Relaxed structures from a DFT study of these cases:
- pseudomorphic W on bare TiC(100)
- W (Im-3m)

They can include metastable forms and reference structures, such as a clean host or a free molecule. Learned potentials proposed many of the starting structures, and made any amorphous part.

Whole layers (C4Ti4W), relaxed in r2SCAN+rVV10 with the first 4 atoms held:
9
Lattice="2.5421 -1.6947 0 1.6947 2.5421 0 0 0 28.5" pbc="T T F"
Ti 0 0 2
C 2.118 0.424 2
C 0 0 4.16
Ti 2.118 0.424 4.16
Ti 0 0 6.3
C 2.118 0.424 6.317
Ti 2.118 0.424 8.376
C 0 0 8.524
W 0 0 10.487

Whole layers (C4Ti4W, net moment 0.6 μB), relaxed in r2SCAN+rVV10 with the first 4 atoms held:
9
Lattice="2.5421 -1.6947 0 1.6947 2.5421 0 0 0 28.5" pbc="T T F"
Ti 0 0 2
C 2.118 0.424 2
C 0 0 4.16
Ti 2.118 0.424 4.16
Ti 0 0 6.247
C 2.118 0.424 6.363
Ti 2.118 0.424 8.466
W 2.118 0.424 11.146
C 0 0 11.263

Whole layers (C4Ti4W), relaxed in r2SCAN+rVV10 with the first 4 atoms held:
9
Lattice="2.5421 -1.6947 0 1.6947 2.5421 0 0 0 28.5" pbc="T T F"
Ti 0 0 2
C 2.118 0.424 2
C 0 0 4.16
Ti 2.118 0.424 4.16
Ti 0 0 6.264
C 2.119 0.424 6.318
Ti 2.119 0.424 8.42
C 0 0 8.918
W 1.271 -0.847 10.482

Whole layers (C4Ti4W), relaxed in PBEsol with the first 4 atoms held:
9
Lattice="2.5421 -1.6947 0 1.6947 2.5421 0 0 0 28.5" pbc="T T F"
Ti 0 0 2
C 2.118 0.424 2
C 0 0 4.16
Ti 2.118 0.424 4.16
Ti 0 0 6.281
C 2.118 0.424 6.294
Ti 2.118 0.424 8.341
C 0 0 8.48
W 0 0 10.435

Whole layers (C4Ti4W), relaxed in rev-vdW-DF2 with the first 4 atoms held:
9
Lattice="2.5421 -1.6947 0 1.6947 2.5421 0 0 0 28.5" pbc="T T F"
Ti 0 0 2
C 2.118 0.424 2
C 0 0 4.16
Ti 2.118 0.424 4.16
Ti 0 0 6.299
C 2.118 0.424 6.313
Ti 2.118 0.424 8.374
C 0 0 8.518
W 0 0 10.49

Whole layers (C4Ti4W), relaxed in RPBE with the first 4 atoms held:
9
Lattice="2.5421 -1.6947 0 1.6947 2.5421 0 0 0 28.5" pbc="T T F"
Ti 0 0 2
C 2.118 0.424 2
C 0 0 4.16
Ti 2.118 0.424 4.16
Ti 0 0 6.329
C 2.118 0.424 6.346
Ti 2.118 0.424 8.431
C 0 0 8.588
W 0 0 10.572

Whole layers (C4Ti4W2), relaxed in r2SCAN+rVV10 with the first 4 atoms held:
10
Lattice="2.5421 -1.6947 0 1.6947 2.5421 0 0 0 28.5" pbc="T T F"
Ti 0 0 2
C 2.118 0.424 2
C 0 0 4.16
Ti 2.118 0.424 4.16
Ti 0 0 6.303
C 2.118 0.424 6.318
Ti 2.118 0.424 8.405
C 0 0 8.483
W 0 0 10.563
W 2.118 0.424 11.88

Whole layers (C4Ti4W2, net moment 0.1 μB), relaxed in r2SCAN+rVV10 with the first 4 atoms held:
10
Lattice="2.5421 -1.6947 0 1.6947 2.5421 0 0 0 28.5" pbc="T T F"
Ti 0 0 2
C 2.118 0.424 2
C 0 0 4.16
Ti 2.118 0.424 4.16
Ti 0 0 6.303
C 2.118 0.424 6.318
Ti 2.118 0.424 8.405
C 0 0 8.483
W 2.541 -1.694 10.564
W 2.118 0.424 11.882

Whole layers (C4Ti4W2), relaxed in PBEsol with the first 4 atoms held:
10
Lattice="2.5421 -1.6947 0 1.6947 2.5421 0 0 0 28.5" pbc="T T F"
Ti 0 0 2
C 2.118 0.424 2
C 0 0 4.16
Ti 2.118 0.424 4.16
Ti 0 0 6.284
C 2.118 0.424 6.295
C 0 0 8.443
Ti 2.119 0.424 8.37
W 0 0 10.513
W 2.118 0.424 11.839

Whole layers (C4Ti4W2), relaxed in rev-vdW-DF2 with the first 4 atoms held:
10
Lattice="2.5421 -1.6947 0 1.6947 2.5421 0 0 0 28.5" pbc="T T F"
Ti 0 0 2
C 2.118 0.424 2
C 0 0 4.16
Ti 2.118 0.424 4.16
Ti 2.541 -1.694 6.303
C 2.118 0.424 6.312
Ti 2.117 0.425 8.401
C 2.541 -1.694 8.481
W 2.54 -1.693 10.567
W 2.117 0.425 11.923

Whole layers (C4Ti4W2), relaxed in RPBE with the first 4 atoms held:
10
Lattice="2.5421 -1.6947 0 1.6947 2.5421 0 0 0 28.5" pbc="T T F"
Ti 0 0 2
C 2.118 0.424 2
C 0 0 4.16
Ti 2.118 0.424 4.16
Ti 0.001 0 6.334
C 2.119 0.423 6.345
Ti 2.119 0.423 8.457
C 0.001 -0.001 8.552
W 0.003 -0.002 10.659
W 2.121 0.422 12.057

Whole layers (C4Ti4W3), relaxed in r2SCAN+rVV10 with the first 4 atoms held:
11
Lattice="2.5421 -1.6947 0 1.6947 2.5421 0 0 0 28.5" pbc="T T F"
Ti 0 0 2
C 2.118 0.424 2
C 0 0 4.16
Ti 2.118 0.424 4.16
C 2.118 0.423 6.312
Ti 1.695 2.542 6.306
Ti 2.118 0.423 8.406
C 1.694 2.541 8.48
W 1.694 2.541 10.539
W 2.118 0.423 12.117
W 1.694 2.541 13.637

Whole layers (C4Ti4W3), relaxed in PBEsol with the first 4 atoms held:
11
Lattice="2.5421 -1.6947 0 1.6947 2.5421 0 0 0 28.5" pbc="T T F"
Ti 0 0 2
C 2.118 0.424 2
C 0 0 4.16
Ti 2.118 0.424 4.16
Ti 0 0 6.285
C 2.119 0.424 6.29
C 0 0 8.443
Ti 2.119 0.424 8.371
W 0 0.001 10.492
W 2.119 0.424 12.068
W 0 0.001 13.581

Whole layers (C4Ti4W3), relaxed in rev-vdW-DF2 with the first 4 atoms held:
11
Lattice="2.5421 -1.6947 0 1.6947 2.5421 0 0 0 28.5" pbc="T T F"
Ti 0 0 2
C 2.118 0.424 2
C 0 0 4.16
Ti 2.118 0.424 4.16
Ti 0 0.001 6.304
C 2.119 0.424 6.308
Ti 2.119 0.424 8.404
C 0 0.001 8.481
W 0.001 0.001 10.546
W 2.119 0.425 12.141
W 0.001 0.001 13.677

Whole layers (C4Ti4W3), relaxed in RPBE with the first 4 atoms held:
11
Lattice="2.5421 -1.6947 0 1.6947 2.5421 0 0 0 28.5" pbc="T T F"
Ti 0 0 2
C 2.118 0.424 2
C 0 0 4.16
Ti 2.118 0.424 4.16
Ti 0 0 6.335
C 2.119 0.424 6.341
Ti 2.119 0.424 8.457
C 0 0.001 8.551
W 0.001 0.001 10.634
W 2.119 0.425 12.262
W 0.001 0.001 13.825
